Relaxed surfaces of ErPtGa (Pnma)

Miller indices refer to the conventional cell with roughly a = 6.8 Å, b = 4.4 Å, c = 7.6 Å. A slab's termination, or an adsorbate's site, needn't be the most stable one. Unless it was free, the lattice is the bulk crystal's, which may come from another functional.

A (101) slab (8 Er, 8 Ga and 8 Pt atoms), relaxed in r2SCAN:
24
Lattice="4.3884 0 0 0 10.2012 0 0 0 23.6144" pbc="T T F"
Er 3.291 9.511 7.812
Ga 3.291 2.406 7.896
Er 1.097 4.503 7.914
Pt 1.097 7.474 8.007
Pt 1.097 1.266 8.501
Ga 3.291 6.571 8.588
Pt 3.291 4.351 9.832
Ga 1.097 9.276 9.846
Ga 1.097 3.182 10.573
Er 3.291 1.109 10.712
Er 1.097 6.323 10.866
Pt 3.291 8.45 10.898
Pt 1.097 1.752 12.716
Er 3.291 3.878 12.748
Er 1.097 9.092 12.902
Ga 3.291 7.019 13.042
Ga 3.291 0.925 13.769
Pt 1.097 5.85 13.782
Ga 1.097 3.63 15.026
Pt 3.291 8.935 15.113
Pt 3.291 2.727 15.608
Er 3.291 5.698 15.7
Ga 1.097 7.795 15.718
Er 1.097 0.691 15.802

A (101) slab with S added as an adsorbate (16 Er, 16 Ga, 16 Pt and 1 S atoms), relaxed in r2SCAN with the first 24 atoms held:
49
Lattice="8.7769 0 0 0 10.2012 0 0 0 23.6144" pbc="T T F"
Ga 3.291 2.406 6.646
Ga 7.68 2.406 6.646
Er 3.291 9.511 6.562
Er 7.68 9.511 6.562
Er 1.097 4.503 6.664
Er 5.486 4.503 6.664
Pt 1.097 7.474 6.757
Pt 5.486 7.474 6.757
Pt 1.097 1.266 7.251
Pt 5.486 1.266 7.251
Ga 3.291 6.571 7.338
Ga 7.68 6.571 7.338
Pt 3.291 4.351 8.582
Pt 7.68 4.351 8.582
Ga 1.097 9.276 8.596
Ga 5.486 9.276 8.596
Ga 1.097 3.182 9.323
Ga 5.486 3.182 9.323
Er 3.291 1.109 9.462
Er 7.68 1.109 9.462
Er 1.097 6.323 9.616
Er 5.486 6.323 9.616
Pt 3.291 8.45 9.648
Pt 7.68 8.45 9.648
Pt 5.486 1.737 11.465
Pt 1.097 1.754 11.453
Er 3.353 3.902 11.533
Er 7.618 3.902 11.533
Er 5.486 9.109 11.629
Er 1.097 9.041 11.72
Ga 3.32 7.029 11.817
Ga 7.651 7.029 11.817
Ga 3.281 0.908 12.502
Ga 7.69 0.908 12.502
Pt 5.486 5.85 12.547
Pt 1.097 5.936 12.455
Ga 1.097 3.682 13.631
Pt 3.303 8.917 13.858
Pt 7.668 8.917 13.858
Ga 5.486 3.796 14.014
Pt 3.289 2.78 14.253
Pt 7.683 2.78 14.253
Ga 5.486 7.782 14.41
Er 5.486 0.722 14.496
Er 1.097 0.858 14.536
Er 3.143 5.805 14.6
Er 7.828 5.805 14.6
Ga 1.097 8.093 14.748
S 1.097 6.249 16.205

A (101) slab with S added as an adsorbate (16 Er, 16 Ga, 16 Pt and 1 S atoms), relaxed in r2SCAN with the first 24 atoms held:
49
Lattice="8.7769 0 0 0 10.2012 0 0 0 23.6144" pbc="T T F"
Ga 3.291 2.406 6.646
Ga 7.68 2.406 6.646
Er 3.291 9.511 6.562
Er 7.68 9.511 6.562
Er 1.097 4.503 6.664
Er 5.486 4.503 6.664
Pt 1.097 7.474 6.757
Pt 5.486 7.474 6.757
Pt 1.097 1.266 7.251
Pt 5.486 1.266 7.251
Ga 3.291 6.571 7.338
Ga 7.68 6.571 7.338
Pt 3.291 4.351 8.582
Pt 7.68 4.351 8.582
Ga 1.097 9.276 8.596
Ga 5.486 9.276 8.596
Ga 1.097 3.182 9.323
Ga 5.486 3.182 9.323
Er 3.291 1.109 9.462
Er 7.68 1.109 9.462
Er 1.097 6.323 9.616
Er 5.486 6.323 9.616
Pt 3.291 8.45 9.648
Pt 7.68 8.45 9.648
Pt 1.105 1.772 11.486
Pt 5.478 1.772 11.486
Er 3.291 3.913 11.512
Er 7.68 3.883 11.496
Er 1.097 9.124 11.652
Er 5.485 9.124 11.652
Ga 7.68 7.03 11.799
Ga 3.291 7.091 11.865
Ga 7.68 0.927 12.52
Pt 1.092 5.814 12.506
Pt 5.491 5.814 12.506
Ga 3.291 0.992 12.567
Ga 1.149 3.563 13.701
Ga 5.434 3.563 13.701
Pt 3.291 8.907 13.828
Pt 7.68 8.896 13.842
Pt 7.68 2.754 14.35
Er 3.291 5.612 14.45
Er 7.68 5.65 14.438
Ga 1.083 7.746 14.378
Ga 5.5 7.746 14.378
Pt 3.291 2.701 14.548
Er 1.006 0.668 14.664
Er 5.576 0.668 14.664
S 3.291 0.627 15.96

A (101) slab (16 Er, 16 Ga and 16 Pt atoms), relaxed in r2SCAN with the first 24 atoms held:
48
Lattice="8.7769 0 0 0 10.2012 0 0 0 23.6144" pbc="T T F"
Ga 3.291 2.406 6.646
Ga 7.68 2.406 6.646
Er 3.291 9.511 6.562
Er 7.68 9.511 6.562
Er 1.097 4.503 6.664
Er 5.486 4.503 6.664
Pt 1.097 7.474 6.757
Pt 5.486 7.474 6.757
Pt 1.097 1.266 7.251
Pt 5.486 1.266 7.251
Ga 3.291 6.571 7.338
Ga 7.68 6.571 7.338
Pt 3.291 4.351 8.582
Pt 7.68 4.351 8.582
Ga 1.097 9.276 8.596
Ga 5.486 9.276 8.596
Ga 1.097 3.182 9.323
Ga 5.486 3.182 9.323
Er 3.291 1.109 9.462
Er 7.68 1.109 9.462
Er 1.097 6.323 9.616
Er 5.486 6.323 9.616
Pt 3.291 8.45 9.648
Pt 7.68 8.45 9.648
Pt 1.097 1.769 11.479
Pt 5.486 1.761 11.48
Er 3.291 3.898 11.506
Er 7.68 3.898 11.506
Er 1.097 9.11 11.661
Er 5.486 9.113 11.658
Ga 3.292 7.042 11.803
Ga 7.68 7.042 11.803
Ga 3.289 0.95 12.534
Ga 7.682 0.95 12.534
Pt 1.097 5.87 12.53
Pt 5.486 5.872 12.538
Ga 1.097 3.649 13.765
Ga 5.486 3.662 13.788
Pt 3.289 8.956 13.877
Pt 7.682 8.956 13.877
Pt 3.291 2.759 14.369
Pt 7.68 2.759 14.369
Er 3.286 5.736 14.464
Er 7.685 5.736 14.464
Ga 1.097 7.818 14.487
Ga 5.486 7.827 14.48
Er 1.097 0.711 14.566
Er 5.486 0.717 14.558
